Relaxed structures: P63/mmc Ho(10-10) on Fm-3m LiF(100)

4 cells of Ho(10-10) on 10 of LiF(100), with [0001] along [011]; the film is strained by +1.2% and −2.5% in the plane and +0.4% along its normal. The learned potential PET-MAD placed the film on the substrate, for up to three pairs of terminations. DFT then relaxed up to 6 Å on each side of the interface, with the rest of the substrate held and the rest of the film rigid, and the same atoms of each slab alone.

The interface (F90Ho32Li90), relaxed in r2SCAN+rVV10:
212
Lattice="5.6093 0 0 0 14.0232 0 0 0 43.2" pbc="T T F"
F 1.407 1.402 6.925
F 4.212 1.402 6.925
F 1.407 4.207 6.925
F 4.212 4.207 6.925
F 1.407 7.011 6.925
F 4.212 7.011 6.925
F 1.407 9.816 6.925
F 4.212 9.816 6.925
F 1.407 12.62 6.925
F 4.212 12.62 6.925
Li 0.002 2.803 7.007
Li 2.806 2.803 7.007
Li 0.002 5.607 7.007
Li 2.806 5.607 7.007
Li 0.002 8.412 7.007
Li 2.806 8.412 7.007
Li 0.002 11.217 7.007
Li 2.806 11.217 7.007
Li 0.002 14.021 7.007
Li 2.806 14.021 7.007
Li 1.407 1.404 8.941
Li 4.211 1.404 8.941
Li 1.407 4.209 8.941
Li 4.211 4.209 8.941
Li 1.407 7.013 8.941
Li 4.211 7.013 8.941
Li 1.407 9.818 8.941
Li 4.211 9.818 8.941
Li 1.407 12.623 8.941
Li 4.211 12.623 8.941
F 0.003 -0.001 8.951
F 2.807 -0.001 8.951
F 0.003 2.804 8.951
F 2.807 2.804 8.951
F 0.003 5.609 8.951
F 2.807 5.609 8.951
F 0.003 8.413 8.951
F 2.807 8.413 8.951
F 0.003 11.218 8.951
F 2.807 11.218 8.951
Li 0 0 10.94
Li 2.805 0 10.94
F 1.402 1.402 10.94
F 4.207 1.402 10.94
Li 0 2.805 10.94
Li 2.805 2.805 10.94
F 1.402 4.207 10.94
F 4.207 4.207 10.94
Li 0 5.609 10.94
Li 2.805 5.609 10.94
F 1.402 7.012 10.94
F 4.207 7.012 10.94
Li 0 8.414 10.94
Li 2.805 8.414 10.94
F 1.402 9.816 10.94
F 4.207 9.816 10.94
Li 0 11.219 10.94
Li 2.805 11.219 10.94
F 1.402 12.621 10.94
F 4.207 12.621 10.94
F 0 0 12.924
F 2.805 0 12.924
Li 1.402 1.402 12.924
Li 4.207 1.402 12.924
F 0 2.805 12.924
F 2.805 2.805 12.924
Li 1.402 4.207 12.924
Li 4.207 4.207 12.924
F 0 5.609 12.924
F 2.805 5.609 12.924
Li 1.402 7.012 12.924
Li 4.207 7.012 12.924
F 0 8.414 12.924
F 2.805 8.414 12.924
Li 1.402 9.816 12.924
Li 4.207 9.816 12.924
F 0 11.219 12.924
F 2.805 11.219 12.924
Li 1.402 12.621 12.924
Li 4.207 12.621 12.924
Li 0 0 14.907
Li 2.805 0 14.907
F 1.402 1.402 14.907
F 4.207 1.402 14.907
Li 0 2.805 14.907
Li 2.805 2.805 14.907
F 1.402 4.207 14.907
F 4.207 4.207 14.907
Li 0 5.609 14.907
Li 2.805 5.609 14.907
F 1.402 7.012 14.907
F 4.207 7.012 14.907
Li 0 8.414 14.907
Li 2.805 8.414 14.907
F 1.402 9.816 14.907
F 4.207 9.816 14.907
Li 0 11.219 14.907
Li 2.805 11.219 14.907
F 1.402 12.621 14.907
F 4.207 12.621 14.907
F 0 0 16.89
F 2.805 0 16.89
Li 1.402 1.402 16.89
Li 4.207 1.402 16.89
F 0 2.805 16.89
F 2.805 2.805 16.89
Li 1.402 4.207 16.89
Li 4.207 4.207 16.89
F 0 5.609 16.89
F 2.805 5.609 16.89
Li 1.402 7.012 16.89
Li 4.207 7.012 16.89
F 0 8.414 16.89
F 2.805 8.414 16.89
Li 1.402 9.816 16.89
Li 4.207 9.816 16.89
F 0 11.219 16.89
F 2.805 11.219 16.89
Li 1.402 12.621 16.89
Li 4.207 12.621 16.89
Li 0 0.005 18.9
Li 2.804 0.005 18.9
F 1.402 1.403 18.891
F 4.207 1.403 18.916
Li 0 2.8 18.9
Li 2.804 2.8 18.9
F 1.402 4.197 18.877
F 4.207 4.197 18.901
Li 0.004 5.605 18.88
Li 2.8 5.605 18.881
F 1.402 7.004 18.863
F 4.207 7.003 18.873
Li 0.008 8.414 18.87
Li 2.796 8.414 18.87
F 1.402 9.825 18.863
F 4.207 9.826 18.873
Li 0.004 11.224 18.881
Li 2.8 11.224 18.881
F 1.402 12.632 18.877
F 4.207 12.631 18.901
Li 1.402 4.207 20.842
Li 4.207 6.998 20.827
F 0.03 8.415 20.831
F 2.774 8.414 20.831
Li 4.207 9.831 20.827
Li 1.402 12.621 20.842
Li 1.402 1.403 20.882
Li 4.207 1.403 20.939
F 0.049 2.807 20.937
F 2.756 2.807 20.937
Li 4.207 4.199 20.906
F 0.043 5.605 20.882
F 2.762 5.605 20.883
Li 1.402 7.012 20.861
Li 1.402 9.816 20.862
F 0.043 11.224 20.882
F 2.762 11.224 20.882
Li 4.207 12.63 20.906
F 0.049 14.021 20.937
F 2.756 14.022 20.937
F 4.207 7.031 22.69
F 4.207 9.799 22.69
F 4.208 1.403 22.798
F 4.207 4.237 22.764
Li 2.906 8.415 22.807
Li 5.508 8.415 22.806
F 4.207 12.592 22.764
Li 2.904 5.682 22.944
Li 5.509 5.682 22.944
Li 2.904 11.148 22.943
Li 5.509 11.148 22.944
Li 2.935 2.838 23.076
Li 5.481 2.84 23.076
F 1.402 7.108 23.086
F 1.402 9.722 23.084
Li 2.935 13.991 23.076
Li 5.481 13.99 23.076
F 1.402 4.348 23.348
F 1.402 12.481 23.348
F 1.404 1.403 23.371
Ho 1.403 8.414 25.527
Ho 1.403 1.403 25.706
Ho 1.403 4.798 25.653
Ho 1.403 12.03 25.653
Ho 4.207 6.675 26.766
Ho 4.207 10.153 26.765
Ho 4.207 3.159 26.871
Ho 4.207 13.669 26.871
Ho 1.402 6.671 28.65
Ho 1.402 10.158 28.649
Ho 1.403 3.155 28.741
Ho 1.403 13.674 28.741
Ho 4.207 4.932 29.823
Ho 4.207 8.414 29.821
Ho 4.207 11.896 29.823
Ho 4.207 1.403 29.858
Ho 1.403 1.403 31.885
Ho 1.403 4.908 31.885
Ho 1.403 8.414 31.885
Ho 1.403 11.92 31.885
Ho 4.208 3.159 33.003
Ho 4.208 6.664 33.003
Ho 4.208 10.17 33.003
Ho 4.208 13.676 33.003
Ho 1.4 3.152 34.979
Ho 1.4 6.658 34.979
Ho 1.4 10.163 34.979
Ho 1.4 13.669 34.979
Ho 4.202 1.402 36.128
Ho 4.202 4.908 36.128
Ho 4.202 8.414 36.128
Ho 4.202 11.919 36.128

The strained slab of P63/mmc Ho(10-10) alone (Ho32), relaxed in r2SCAN+rVV10:
32
Lattice="5.6093 0 0 0 14.0232 0 0 0 24" pbc="T T F"
Ho 1.412 1.403 6.878
Ho 1.412 4.909 6.878
Ho 1.412 8.414 6.878
Ho 1.412 11.92 6.878
Ho 4.216 3.155 8.016
Ho 4.216 6.661 8.016
Ho 4.216 10.167 8.016
Ho 4.216 13.673 8.016
Ho 1.412 3.156 9.868
Ho 1.412 6.662 9.868
Ho 1.412 10.168 9.868
Ho 1.412 13.674 9.868
Ho 4.217 1.403 11.007
Ho 4.217 4.909 11.007
Ho 4.217 8.415 11.007
Ho 4.217 11.92 11.007
Ho 1.414 1.402 13.072
Ho 1.414 4.908 13.072
Ho 1.414 8.413 13.072
Ho 1.414 11.919 13.072
Ho 4.219 3.158 14.19
Ho 4.219 6.664 14.19
Ho 4.219 10.169 14.19
Ho 4.219 13.675 14.19
Ho 1.411 3.151 16.166
Ho 1.411 6.657 16.166
Ho 1.411 10.163 16.166
Ho 1.411 13.668 16.166
Ho 4.213 1.401 17.315
Ho 4.213 4.907 17.315
Ho 4.213 8.413 17.315
Ho 4.213 11.919 17.315
